Relaxed surfaces of SrSiO3 (Cmcm)

Miller indices refer to the conventional cell with roughly a = 12.3 Å, b = 7.1 Å, c = 10.1 Å. A slab's termination, or an adsorbate's site, needn't be the most stable one. Unless it was free, the lattice is the bulk crystal's, which may come from another functional.

A (100) slab (36 O, 12 Si and 12 Sr atoms), relaxed in r2SCAN+rVV10:
60
Lattice="7.0876 0 0 0 10.1279 0 0 0 25.8957" pbc="T T F"
O 1.314 1.084 7.694
O 1.314 3.98 7.694
O 5.773 6.148 7.694
O 5.773 9.044 7.694
Sr 3.544 0 7.988
Sr 3.544 5.064 7.988
Si 1.584 2.532 8.277
Si 5.503 7.596 8.277
O 3.268 2.532 8.53
O 3.819 7.596 8.53
Sr 0 0 9.687
Sr 0 5.064 9.687
O 0.894 2.532 9.811
O 6.193 7.596 9.811
O 4.889 1.095 9.91
Si 4.193 2.532 9.918
O 4.889 3.969 9.91
O 2.198 6.159 9.91
Si 2.894 7.596 9.918
O 2.198 9.033 9.91
O 3.147 2.532 11.203
O 3.94 7.596 11.203
Si 1.479 2.532 11.371
Si 5.609 7.596 11.371
O 1.115 1.12 12.002
O 1.115 3.944 12.002
O 5.973 6.184 12.002
O 5.973 9.008 12.002
Sr 3.544 0 12.059
Sr 3.544 5.064 12.059
Sr 0 0 13.837
Sr 0 5.064 13.837
O 4.659 1.12 13.893
O 4.659 3.944 13.893
O 2.429 6.184 13.893
O 2.429 9.008 13.893
Si 5.023 2.532 14.525
Si 2.065 7.596 14.525
O 6.691 2.532 14.693
O 0.396 7.596 14.693
O 1.346 1.095 15.985
Si 0.65 2.532 15.977
O 1.346 3.969 15.985
O 5.742 6.159 15.985
Si 6.438 7.596 15.977
O 5.742 9.033 15.985
O 4.438 2.532 16.084
O 2.649 7.596 16.084
Sr 3.544 0 16.208
Sr 3.544 5.064 16.208
O 6.812 2.532 17.366
O 0.276 7.596 17.366
Si 5.128 2.532 17.619
Si 1.959 7.596 17.619
Sr 0 0 17.908
Sr 0 5.064 17.908
O 4.858 1.084 18.201
O 4.858 3.98 18.201
O 2.229 6.148 18.201
O 2.229 9.044 18.201

A (001) slab (72 O, 24 Si and 24 Sr atoms), relaxed in r2SCAN+rVV10:
120
Lattice="7.0876 0 0 0 12.304 0 0 0 35.6557" pbc="T T F"
Sr 3.741 6.152 8.058
Sr 1.172 2.217 8.61
Sr 1.172 10.087 8.61
O 6.006 2.265 8.831
O 2.557 4.157 8.802
O 2.557 8.147 8.802
O 6.006 10.039 8.831
O 5.779 6.152 8.854
O 1.858 0 9.044
O 3.813 1.358 10.135
Si 5.471 1.555 10.139
Si 5.471 10.749 10.139
O 3.813 10.946 10.135
O 6.061 0 10.222
Si 6.549 6.152 10.228
Si 2.893 0 10.279
Si 2.124 4.65 10.27
O 0.492 4.836 10.277
O 0.492 7.468 10.277
Si 2.124 7.654 10.27
O 2.816 6.152 10.404
O 5.871 2.165 11.581
O 2.455 3.863 11.601
O 2.455 8.441 11.601
O 5.871 10.139 11.581
O 5.812 6.152 11.658
O 2.264 0 11.754
Sr 7.029 0 12.702
Sr 7.058 4.017 12.729
Sr 7.058 8.287 12.729
Sr 3.571 2.087 12.793
Sr 3.61 6.152 12.833
Sr 3.571 10.217 12.793
O 4.884 0 13.908
O 1.086 2.171 13.871
O 4.668 3.993 13.893
O 1.356 6.152 13.851
O 4.668 8.311 13.893
O 1.086 10.133 13.871
O 0.815 0 15.285
Si 4.132 0 15.314
O 3.113 1.324 15.292
Si 1.454 1.539 15.282
Si 5.056 4.608 15.31
O 6.707 4.826 15.288
Si 0.64 6.152 15.278
O 4.421 6.152 15.325
O 6.707 7.478 15.288
Si 5.056 7.697 15.31
Si 1.454 10.765 15.282
O 3.113 10.98 15.292
O 4.832 0 16.748
O 1.096 2.166 16.701
O 4.686 3.968 16.716
O 1.363 6.152 16.702
O 4.686 8.336 16.716
O 1.096 10.138 16.701
Sr 7.07 0 17.818
Sr 3.528 2.113 17.825
Sr 0.016 4.039 17.83
Sr 3.561 6.152 17.838
Sr 0.016 8.265 17.83
Sr 3.528 10.191 17.825
O 5.945 2.184 18.94
O 5.8 6.152 18.908
O 5.945 10.12 18.94
O 2.181 0 18.954
O 2.447 3.986 18.955
O 2.447 8.318 18.955
O 6.211 0 20.331
Si 5.576 1.545 20.346
Si 6.499 6.152 20.342
Si 5.576 10.76 20.346
Si 2.904 0 20.377
O 3.924 1.326 20.367
Si 2.09 4.613 20.374
O 0.431 4.828 20.364
O 2.729 6.152 20.371
O 0.431 7.476 20.364
Si 2.09 7.691 20.374
O 3.924 10.978 20.367
O 5.747 6.152 21.748
O 2.188 0 21.805
O 5.963 2.159 21.763
O 2.458 3.981 21.785
O 2.458 8.323 21.785
O 5.963 10.145 21.763
Sr 7.021 0 22.822
Sr 3.574 2.135 22.926
Sr 7.06 4.065 22.862
Sr 7.06 8.239 22.862
Sr 3.574 10.169 22.926
Sr 3.602 6.152 22.954
O 1.279 6.152 23.902
O 4.819 0 23.997
O 1.088 2.289 24.054
O 4.76 3.987 24.074
O 4.76 8.317 24.074
O 1.088 10.015 24.054
O 0.728 0 25.252
Si 4.082 0 25.427
O 3.052 1.316 25.378
Si 1.42 1.502 25.386
Si 0.651 6.152 25.377
O 4.571 6.152 25.434
Si 1.42 10.802 25.386
O 3.052 10.988 25.378
Si 5.16 4.597 25.517
O 6.819 4.794 25.521
O 6.819 7.511 25.521
Si 5.16 7.707 25.517
O 1.686 6.152 26.612
O 4.852 0 26.802
O 4.625 3.887 26.825
O 4.625 8.417 26.825
O 0.987 1.995 26.853
O 0.987 10.309 26.853
Sr 2.371 3.935 27.046
Sr 2.371 8.369 27.046
Sr 6.89 0 27.597

A (100) slab (54 O, 18 Si and 18 Sr atoms), relaxed in r2SCAN+rVV10 with the first 42 atoms held:
90
Lattice="7.0876 0 0 0 10.1279 0 0 0 32.0477" pbc="T T F"
Sr 3.544 0 11.985
O 1.116 1.119 12.044
O 1.116 3.945 12.044
Sr 3.544 5.064 11.985
O 5.971 6.182 12.044
O 5.971 9.009 12.044
Sr 0 0 13.911
O 4.66 1.119 13.852
O 4.66 3.945 13.852
Sr 0 5.064 13.911
O 2.428 6.182 13.852
O 2.428 9.009 13.852
Si 5.027 2.532 14.482
Si 2.061 7.596 14.482
O 6.682 2.532 14.698
O 0.406 7.596 14.698
Sr 3.544 0 16.024
O 1.33 1.107 16.024
Si 0.612 2.532 16.024
O 4.389 2.532 16.024
O 1.33 3.957 16.024
Sr 3.544 5.064 16.024
O 5.757 6.171 16.024
O 2.698 7.596 16.024
Si 6.476 7.596 16.024
O 5.757 9.021 16.024
O 6.682 2.532 17.35
O 0.406 7.596 17.35
Si 5.027 2.532 17.566
Si 2.061 7.596 17.566
Sr 0 0 18.137
Sr 0 5.064 18.137
O 4.66 1.119 18.196
O 4.66 3.945 18.196
O 2.428 6.182 18.196
O 2.428 9.009 18.196
O 1.116 1.119 20.004
O 1.116 3.945 20.004
O 5.971 6.182 20.004
O 5.971 9.009 20.004
Sr 3.544 0 20.063
Sr 3.544 5.064 20.063
O 1.302 1.083 7.722
O 1.302 3.981 7.722
O 5.786 6.147 7.722
O 5.786 9.045 7.722
Sr 3.544 0 7.982
Sr 3.544 5.064 7.982
Si 1.57 2.532 8.304
Si 5.517 7.596 8.304
O 3.259 2.532 8.535
O 3.829 7.596 8.535
Sr 0 0 9.73
Sr 0 5.064 9.73
O 0.888 2.532 9.844
O 6.199 7.596 9.844
O 4.882 1.095 9.908
Si 4.185 2.532 9.919
O 4.882 3.969 9.908
O 2.206 6.159 9.908
Si 2.903 7.596 9.919
O 2.206 9.033 9.908
O 3.142 2.532 11.206
O 3.946 7.596 11.206
Si 1.472 2.532 11.409
Si 5.615 7.596 11.409
Si 1.472 2.532 20.639
Si 5.615 7.596 20.639
O 3.142 2.532 20.842
O 3.946 7.596 20.842
O 4.882 1.095 22.14
Si 4.185 2.532 22.129
O 4.882 3.969 22.14
O 2.206 6.159 22.14
Si 2.903 7.596 22.129
O 2.206 9.033 22.14
O 0.888 2.532 22.203
O 6.199 7.596 22.203
Sr 0 0 22.318
Sr 0 5.064 22.318
O 3.259 2.532 23.513
O 3.829 7.596 23.513
Si 1.57 2.532 23.743
Si 5.517 7.596 23.743
Sr 3.544 0 24.066
Sr 3.544 5.064 24.066
O 1.302 1.083 24.326
O 1.302 3.981 24.326
O 5.786 6.147 24.326
O 5.786 9.045 24.326
